Relaxed surfaces of SiS2 (Ibam)

Miller indices refer to the conventional cell with roughly a = 9.6 Å, b = 5.6 Å, c = 5.5 Å. A slab's termination, or an adsorbate's site, needn't be the most stable one. Unless it was free, the lattice is the bulk crystal's, which may come from another functional.

A (210) slab (24 S and 12 Si atoms), relaxed in r2SCAN+rVV10:
36
Lattice="5.5241 0 0 0 14.6187 0 0 0 25.9944" pbc="T T F"
S 2.762 4.139 6.933
S 0 5.857 8.433
S 0 2.616 8.634
Si 1.382 4.239 8.552
Si 4.142 4.239 8.552
S 0 13.386 8.674
S 2.762 0.565 10.151
S 2.762 4.338 10.176
Si 1.379 13.565 10.287
Si 4.145 13.565 10.287
S 2.762 8.142 10.355
S 2.762 11.946 10.399
S 0 9.962 11.769
S 0 13.739 11.904
Si 1.383 8.35 11.966
Si 4.141 8.35 11.966
S 0 6.737 12.159
S 0 2.99 12.418
S 2.762 8.575 13.576
S 2.762 4.827 13.835
Si 1.379 3.215 14.029
Si 4.145 3.215 14.029
S 2.762 12.444 14.09
S 2.762 1.603 14.226
S 0 3.422 15.639
S 0 14.238 15.595
Si 1.383 12.619 15.708
Si 4.141 12.619 15.708
S 0 7.227 15.819
S 0 10.999 15.844
S 2.762 12.797 17.32
Si 1.38 7.326 17.443
Si 4.144 7.326 17.443
S 2.762 8.948 17.361
S 2.762 5.707 17.561
S 0 7.426 19.061
